Relaxed crystal structures

Ta3Sb (P4/nmm), relaxed in r2SCAN:
{"group": "P4/nmm", "origin": 2, "cell": {"a": 3.423, "c": 14.02}, "sites": [["Sb", "2c", 0.25, 0.25, 0.1111], ["Ta", "2c", 0.25, 0.25, 0.7793], ["Ta", "2c", 0.25, 0.25, 0.3298], ["Ta", "2c", 0.25, 0.25, 0.5571]]}

Ta3Sn (P4/nmm), relaxed in r2SCAN:
{"group": "P4/nmm", "origin": 2, "cell": {"a": 3.504, "c": 12.4}, "sites": [["Sn", "2c", 0.25, 0.25, 0.0717], ["Ta", "2c", 0.25, 0.25, 0.8054], ["Ta", "2c", 0.25, 0.25, 0.3134], ["Ta", "2c", 0.25, 0.25, 0.5623]]}

Ta2ReSn (P4/nmm), relaxed in r2SCAN:
{"group": "P4/nmm", "origin": 2, "cell": {"a": 3.183, "c": 15.064}, "sites": [["Sn", "2c", 0.25, 0.25, 0.0948], ["Ta", "2c", 0.25, 0.25, 0.7673], ["Re", "2c", 0.25, 0.25, 0.3366], ["Ta", "2c", 0.25, 0.25, 0.5596]]}

Ta2ReGe (P4/nmm), relaxed in r2SCAN:
{"group": "P4/nmm", "origin": 2, "cell": {"a": 3.251, "c": 12.347}, "sites": [["Ge", "2c", 0.25, 0.25, 0.0642], ["Ta", "2c", 0.25, 0.25, 0.8215], ["Re", "2c", 0.25, 0.25, 0.3063], ["Ta", "2c", 0.25, 0.25, 0.5694]]}

Ta3Ge (P4/nmm), relaxed in r2SCAN:
{"group": "P4/nmm", "origin": 2, "cell": {"a": 3.429, "c": 11.837}, "sites": [["Ge", "2c", 0.25, 0.25, 0.0652], ["Ta", "2c", 0.25, 0.25, 0.83], ["Ta", "2c", 0.25, 0.25, 0.301], ["Ta", "2c", 0.25, 0.25, 0.5672]]}

Ta3SnB (Cmcm), relaxed in r2SCAN:
{"group": "Cmcm", "cell": {"a": 3.417, "b": 28.967, "c": 3.271}, "sites": [["B", "4c", 0, 0.0182, 0.25], ["Ta", "4c", 0, 0.4565, 0.25], ["Ta", "4c", 0, 0.1036, 0.25], ["Ta", "4c", 0, 0.3434, 0.25], ["Sn", "4c", 0, 0.2133, 0.25]]}

Ta6PdSn (Pmma), relaxed in r2SCAN:
{"group": "Pmma", "cell": {"a": 4.825, "b": 4.689, "c": 12.806}, "sites": [["Sn", "2e", 0.25, 0, 0.0633], ["Pd", "2f", 0.25, 0.5, 0.9358], ["Ta", "2e", 0.25, 0, 0.8087], ["Ta", "2f", 0.25, 0.5, 0.1911], ["Ta", "2e", 0.25, 0, 0.3081], ["Ta", "2f", 0.25, 0.5, 0.6892], ["Ta", "2e", 0.25, 0, 0.5649], ["Ta", "2f", 0.25, 0.5, 0.4341]]}

Ta3Pd (P4/nmm), relaxed in r2SCAN:
{"group": "P4/nmm", "origin": 2, "cell": {"a": 3.289, "c": 12.712}, "sites": [["Ta", "2c", 0.25, 0.25, 0.0665], ["Ta", "2c", 0.25, 0.25, 0.3272], ["Ta", "2c", 0.25, 0.25, 0.8057], ["Pd", "2c", 0.25, 0.25, 0.5628]]}

Ta3Au (P4/nmm), relaxed in revTPSS:
{"group": "P4/nmm", "origin": 2, "cell": {"a": 3.324, "c": 12.602}, "sites": [["Au", "2c", 0.25, 0.25, 0.0623], ["Ta", "2c", 0.25, 0.25, 0.8164], ["Ta", "2c", 0.25, 0.25, 0.3074], ["Ta", "2c", 0.25, 0.25, 0.5669]]}

Ta3Au (P4/nmm), relaxed in r2SCAN:
{"group": "P4/nmm", "origin": 2, "cell": {"a": 3.343, "c": 12.709}, "sites": [["Au", "2c", 0.25, 0.25, 0.063], ["Ta", "2c", 0.25, 0.25, 0.8165], ["Ta", "2c", 0.25, 0.25, 0.3073], ["Ta", "2c", 0.25, 0.25, 0.5666]]}

Ta2ReAu (P4/nmm), relaxed in r2SCAN:
{"group": "P4/nmm", "origin": 2, "cell": {"a": 3.258, "c": 12.663}, "sites": [["Au", "2c", 0.25, 0.25, 0.0634], ["Ta", "2c", 0.25, 0.25, 0.8118], ["Re", "2c", 0.25, 0.25, 0.3085], ["Ta", "2c", 0.25, 0.25, 0.5685]]}

Ta3Pt (P4/nmm), relaxed in revTPSS:
{"group": "P4/nmm", "origin": 2, "cell": {"a": 3.319, "c": 12.358}, "sites": [["Pt", "2c", 0.25, 0.25, 0.0646], ["Ta", "2c", 0.25, 0.25, 0.8289], ["Ta", "2c", 0.25, 0.25, 0.3075], ["Ta", "2c", 0.25, 0.25, 0.5662]]}

Ta7Ga2 (I4/mmm), relaxed in r2SCAN:
{"group": "I4/mmm", "cell": {"a": 3.427, "c": 26.931}, "sites": [["Ta", "2a", 0, 0, 0], ["Ta", "4e", 0, 0, 0.4414], ["Ta", "4e", 0, 0, 0.1183], ["Ta", "4e", 0, 0, 0.3295], ["Ga", "4e", 0, 0, 0.2254]]}

Ta3Au (P4mm), relaxed in r2SCAN:
{"group": "P4mm", "cell": {"a": 3.357, "c": 18.928}, "sites": [["Au", "1a", 0, 0, 0], ["Au", "1b", 0.5, 0.5, 0.0837], ["Ta", "1a", 0, 0, 0.1627], ["Ta", "1b", 0.5, 0.5, 0.2477], ["Ta", "1a", 0, 0, 0.332], ["Ta", "1b", 0.5, 0.5, 0.4147], ["Au", "1a", 0, 0, 0.499], ["Ta", "1b", 0.5, 0.5, 0.5847], ["Ta", "1a", 0, 0, 0.6649], ["Ta", "1b", 0.5, 0.5, 0.7506], ["Ta", "1a", 0, 0, 0.8366], ["Ta", "1b", 0.5, 0.5, 0.9203]]}

Ta3Au (R-3m), relaxed in r2SCAN:
{"group": "R-3m", "cell": {"a": 9.333, "c": 2.808}, "sites": [["Au", "3a", 0, 0, 0], ["Ta", "9e", 0.5, 0, 0]]}
